Relaxed point defects in Sr3P2O (P4/mbm)

Each is one defect in a periodic cell, named by the atoms that it adds and removes. Nearby atoms may have rearranged, and its site needn't be the most stable one. Unless it was free, the lattice is the bulk crystal's, which may come from another functional.

O in place of one P atom (O9P15Sr24, charge -1), loosely relaxed in r2SCAN+rVV10:
48
Lattice="-7.5188 -7.5188 0 7.5188 -7.5188 0 0 -7.5188 9.536" pbc="T T T"
P -0.884 -10.546 0.015
P -4.547 -8.288 0.005
P 4.443 -6.83 0.007
P -2.935 -6.694 0.001
P -0.804 -2.956 0.007
Sr 1.406 -9.839 2.205
Sr 2.342 -13.684 2.316
Sr -1.367 -12.668 2.348
Sr -2.448 -8.945 2.322
Sr -1.359 -5.095 2.317
O 0.038 -15.04 2.391
O -3.805 -11.203 2.385
O 3.804 -11.02 2.366
Sr -6.142 -9.891 2.355
O 0.261 -7.417 2.362
Sr 5.185 -8.861 2.474
Sr 2.41 -6.084 2.466
P 0.785 -12.052 4.708
Sr 3.736 -11.237 4.728
Sr 0.043 -7.492 4.728
P -2.923 -6.682 4.66
P -0.819 -18.008 4.822
Sr 0.033 -15.055 4.8
P -2.9 -14.201 4.825
P -6.71 -12.023 4.778
Sr -3.765 -11.239 4.79
P -0.795 -10.46 4.751
P -4.51 -8.263 4.756
P 3.004 -8.233 4.849
Sr 2.399 -13.618 7.073
O 3.711 -11.236 7.135
Sr -2.328 -8.835 7.077
O -0.07 -7.557 7.129
Sr -2.427 -16.459 7.206
O 0.192 -14.945 7.16
Sr -5.1 -13.589 7.221
Sr 6.127 -12.653 7.18
Sr -1.368 -12.627 7.218
O -3.735 -11.23 7.161
Sr 1.374 -9.862 7.167
Sr 1.383 -17.38 7.306
P 0.719 -19.642 9.528
Sr 3.664 -18.492 9.528
O 2.064 -16.706 9.489
Sr 0.25 -15.126 9.53
Sr 7.391 -15.026 9.526
P 0.801 -12.044 9.512
Sr 3.755 -11.411 9.528

One O vacancy (O15P32Sr48, charge +2), relaxed in r2SCAN+rVV10:
95
Lattice="7.5188 7.5188 -9.536 7.5188 -7.5188 -9.536 -7.5188 7.5188 -9.536" pbc="T T T"
P 6.748 4.605 -23.947
P 4.582 8.305 -23.939
Sr 6.151 2.37 -21.452
O 3.756 3.761 -21.456
O 11.275 3.76 -21.456
Sr 8.899 5.122 -21.474
Sr 5.115 6.138 -21.473
Sr 2.373 8.884 -21.457
O 3.756 11.279 -21.456
P 4.535 0.784 -19.081
P 8.302 2.947 -19.072
Sr 3.787 3.794 -19.087
Sr 11.242 3.79 -19.088
P 6.765 4.569 -19.103
P 2.961 6.718 -19.072
P 4.551 8.289 -19.103
P 0.758 10.488 -19.082
P 12.103 0.787 -18.97
P 0.767 2.916 -18.964
Sr 12.393 -1.566 -16.688
Sr 5.163 -1.351 -16.688
O 7.515 0.001 -16.688
Sr 9.87 1.353 -16.687
Sr 2.641 1.568 -16.687
Sr 6.211 2.405 -16.687
Sr -1.572 2.641 -16.688
O 3.872 3.719 -16.687
Sr 1.351 5.167 -16.687
Sr 8.897 5.17 -16.687
Sr 5.172 6.142 -16.687
O -0.003 7.519 -16.688
Sr 2.4 8.82 -16.688
Sr -1.356 9.874 -16.688
O 3.717 11.172 -16.687
Sr 1.568 12.398 -16.688
P 2.931 -0.786 -14.406
P 0.766 2.914 -14.413
P 6.732 -2.945 -14.303
P 10.498 -0.781 -14.295
Sr -0.002 0.001 -14.253
Sr 7.515 0.002 -14.304
P 4.533 0.783 -14.293
P 8.302 2.947 -14.305
Sr 3.787 3.794 -14.287
Sr 11.243 3.79 -14.288
P -0.762 4.551 -14.294
P 6.766 4.57 -14.271
P 2.962 6.718 -14.306
Sr -0.002 7.519 -14.301
P -2.966 8.323 -14.302
P 4.551 8.29 -14.27
P 0.758 10.487 -14.295
O -0.001 0.001 -11.979
Sr 6.135 -5.121 -11.901
Sr 8.882 -2.368 -11.923
Sr 5.139 -1.365 -11.921
O 7.514 0.004 -11.921
Sr 2.399 1.384 -11.936
Sr -1.385 2.399 -11.939
Sr 6.151 2.37 -11.924
O 3.756 3.761 -11.92
Sr 8.9 5.121 -11.901
Sr 1.364 5.151 -11.915
Sr 5.116 6.137 -11.903
Sr -2.378 6.155 -11.918
O -0.001 7.518 -11.918
Sr -5.119 8.903 -11.902
Sr 2.375 8.886 -11.918
P 2.964 -0.77 -9.569
Sr -0.002 0.001 -9.56
P 0.749 2.95 -9.568
Sr -3.728 3.729 -9.552
Sr 3.728 3.728 -9.552
P 6.756 -2.967 -9.544
Sr 7.515 0.002 -9.538
P 4.551 0.804 -9.534
P -0.787 4.573 -9.535
P 2.981 6.739 -9.546
Sr -0.002 7.519 -9.536
P 6.748 4.607 -9.426
P -4.585 6.733 -9.436
O 3.798 -3.652 -7.152
Sr 5.115 -1.299 -7.151
O -0.002 0.001 -7.152
Sr 2.344 1.379 -7.152
Sr -1.382 2.349 -7.152
O 3.643 3.802 -7.153
Sr 1.304 5.117 -7.153
Sr -3.727 3.73 -4.751
Sr 3.727 3.728 -4.752
P 2.964 -0.769 -4.737
Sr -0.001 0.001 -4.743
P 0.75 2.951 -4.736
O -0.003 0.002 -2.324
Sr -0.001 0.001 -0.05
